Relaxed crystal structures

CdMnS2 (R3m), relaxed in r2SCAN+rVV10:
{"group": "R3m", "cell": {"a": 4.024, "c": 19.764}, "sites": [["Cd", "3a", 0, 0, 0], ["Mn", "3a", 0, 0, 0.4971], ["S", "3a", 0, 0, 0.1281], ["S", "3a", 0, 0, 0.6184]]}

Cd2Mn3S5 (R3m), relaxed in r2SCAN+rVV10:
{"group": "R3m", "cell": {"a": 4.004, "c": 48.966}, "sites": [["Cd", "3a", 0, 0, 0], ["Cd", "3a", 0, 0, 0.7377], ["Mn", "3a", 0, 0, 0.4709], ["Mn", "3a", 0, 0, 0.2013], ["Mn", "3a", 0, 0, 0.598], ["S", "3a", 0, 0, 0.0515], ["S", "3a", 0, 0, 0.7894], ["S", "3a", 0, 0, 0.5199], ["S", "3a", 0, 0, 0.2502], ["S", "3a", 0, 0, 0.647]]}

KMn2Cd2As3 (R3m), relaxed in r2SCAN+rVV10:
{"group": "R3m", "cell": {"a": 4.367, "c": 34.984}, "sites": [["K", "3a", 0, 0, 0], ["Cd", "3a", 0, 0, 0.1918], ["Cd", "3a", 0, 0, 0.5854], ["Mn", "3a", 0, 0, 0.4152], ["Mn", "3a", 0, 0, 0.7983], ["As", "3a", 0, 0, 0.7289], ["As", "3a", 0, 0, 0.4896], ["As", "3a", 0, 0, 0.2678]]}

KMn2Cd2P3 (R3m), relaxed in r2SCAN+rVV10:
{"group": "R3m", "cell": {"a": 4.233, "c": 34.273}, "sites": [["K", "3a", 0, 0, 0], ["Cd", "3a", 0, 0, 0.1897], ["Cd", "3a", 0, 0, 0.5868], ["Mn", "3a", 0, 0, 0.415], ["Mn", "3a", 0, 0, 0.7976], ["P", "3a", 0, 0, 0.7301], ["P", "3a", 0, 0, 0.4869], ["P", "3a", 0, 0, 0.265]]}

NaMn2Cd2P3 (R3m), relaxed in r2SCAN+rVV10:
{"group": "R3m", "cell": {"a": 4.221, "c": 31.951}, "sites": [["Na", "3a", 0, 0, 0], ["Cd", "3a", 0, 0, 0.1893], ["Cd", "3a", 0, 0, 0.595], ["Mn", "3a", 0, 0, 0.4064], ["Mn", "3a", 0, 0, 0.7924], ["P", "3a", 0, 0, 0.7197], ["P", "3a", 0, 0, 0.4832], ["P", "3a", 0, 0, 0.2696]]}

KMn2Cd2P3 (R-3m), relaxed in r2SCAN+rVV10:
{"group": "R-3m", "cell": {"a": 4.256, "c": 33.621}, "sites": [["K", "3a", 0, 0, 0], ["Mn", "6c", 0, 0, 0.1944], ["Cd", "6c", 0, 0, 0.4153], ["P", "3b", 0, 0, 0.5], ["P", "6c", 0, 0, 0.2667]]}

RbMn2Cd2P3 (R3m), relaxed in r2SCAN+rVV10:
{"group": "R3m", "cell": {"a": 4.24, "c": 35.352}, "sites": [["Rb", "3a", 0, 0, 0], ["Cd", "3a", 0, 0, 0.189], ["Cd", "3a", 0, 0, 0.584], ["Mn", "3a", 0, 0, 0.4178], ["Mn", "3a", 0, 0, 0.7989], ["P", "3a", 0, 0, 0.7335], ["P", "3a", 0, 0, 0.4875], ["P", "3a", 0, 0, 0.262]]}

K2Mn3Cd5P6 (R3m), relaxed in r2SCAN+rVV10:
{"group": "R3m", "cell": {"a": 4.26, "c": 68.807}, "sites": [["K", "3a", 0, 0, 0], ["K", "3a", 0, 0, 0.4932], ["Mn", "3a", 0, 0, 0.7075], ["Mn", "3a", 0, 0, 0.3996], ["Mn", "3a", 0, 0, 0.0916], ["Cd", "3a", 0, 0, 0.7865], ["Cd", "3a", 0, 0, 0.1994], ["Cd", "3a", 0, 0, 0.8962], ["Cd", "3a", 0, 0, 0.5966], ["Cd", "3a", 0, 0, 0.2936], ["P", "3a", 0, 0, 0.3659], ["P", "3a", 0, 0, 0.7443], ["P", "3a", 0, 0, 0.1271], ["P", "3a", 0, 0, 0.8585], ["P", "3a", 0, 0, 0.2463], ["P", "3a", 0, 0, 0.6342]]}

NaMnCd3P3 (R3m), relaxed in r2SCAN+rVV10:
{"group": "R3m", "cell": {"a": 4.277, "c": 65.03}, "sites": [["Na", "3a", 0, 0, 0], ["Na", "3a", 0, 0, 0.4955], ["Mn", "3a", 0, 0, 0.7025], ["Mn", "3a", 0, 0, 0.3954], ["Cd", "3a", 0, 0, 0.0924], ["Cd", "3a", 0, 0, 0.7946], ["Cd", "3a", 0, 0, 0.1973], ["Cd", "3a", 0, 0, 0.895], ["Cd", "3a", 0, 0, 0.597], ["Cd", "3a", 0, 0, 0.2981], ["P", "3a", 0, 0, 0.3597], ["P", "3a", 0, 0, 0.7404], ["P", "3a", 0, 0, 0.132], ["P", "3a", 0, 0, 0.8548], ["P", "3a", 0, 0, 0.2454], ["P", "3a", 0, 0, 0.6366]]}

NaMnCd3P3 (R3m), relaxed in r2SCAN+rVV10:
{"group": "R3m", "cell": {"a": 4.297, "c": 32.196}, "sites": [["Na", "3a", 0, 0, 0], ["Cd", "3a", 0, 0, 0.1925], ["Cd", "3a", 0, 0, 0.5982], ["Cd", "3a", 0, 0, 0.4036], ["Mn", "3a", 0, 0, 0.7959], ["P", "3a", 0, 0, 0.7195], ["P", "3a", 0, 0, 0.4891], ["P", "3a", 0, 0, 0.2721]]}

NaMnCd3P3 (Pm), relaxed in r2SCAN+rVV10:
{"group": "Pm", "cell": {"a": 7.425, "b": 4.258, "c": 11.109, "beta": 103.42}, "sites": [["Na", "1a", 0, 0, 0], ["Na", "1b", 0.4363, 0.5, 0.0055], ["Mn", "1a", 0.3748, 0, 0.2369], ["Mn", "1b", 0.2585, 0.5, 0.3977], ["Cd", "1b", 0.8615, 0.5, 0.1855], ["Cd", "1a", 0.7899, 0, 0.3884], ["Cd", "1a", 0.1998, 0, 0.5943], ["Cd", "1b", 0.6481, 0.5, 0.5888], ["Cd", "1a", 0.5824, 0, 0.8272], ["Cd", "1b", 0.0633, 0.5, 0.766], ["P", "1a", 0.6611, 0, 0.1536], ["P", "1b", 0.2033, 0.5, 0.1787], ["P", "1a", 0.4564, 0, 0.4664], ["P", "1b", 0.9794, 0.5, 0.493], ["P", "1a", 0.2478, 0, 0.8293], ["P", "1b", 0.7546, 0.5, 0.8253]]}
